Relaxed structures: Pd3In with Cu on 2 of 18 Pd sites and Sn on 2 of 6 In sites

The cell and atoms relaxed within their starting symmetry. The learned potential PET-MAD chose the sites of any additives.

The crystal (Cu2In4Pd16Sn2), relaxed in r2SCAN:
{"group": "C2/m", "cell": {"a": 14.95, "b": 5.795, "c": 11.484, "beta": 130.51}, "sites": [["Cu", "4i", 0.0477, 0.5, 0.3423], ["In", "4i", 0.0445, 0, 0.3419], ["In", "4i", 0.2116, 0.5, 0.672], ["Pd", "4f", 0.25, 0.25, 0.5], ["Pd", "4h", 0, 0.2592, 0.5], ["Pd", "4i", 0.1307, 0, 0.0134], ["Pd", "4i", 0.2094, 0, 0.6722], ["Pd", "8j", 0.0749, 0.2568, 0.168], ["Pd", "8j", 0.1559, 0.2559, 0.8312], ["Sn", "4i", 0.1358, 0.5, 0.0162]]}
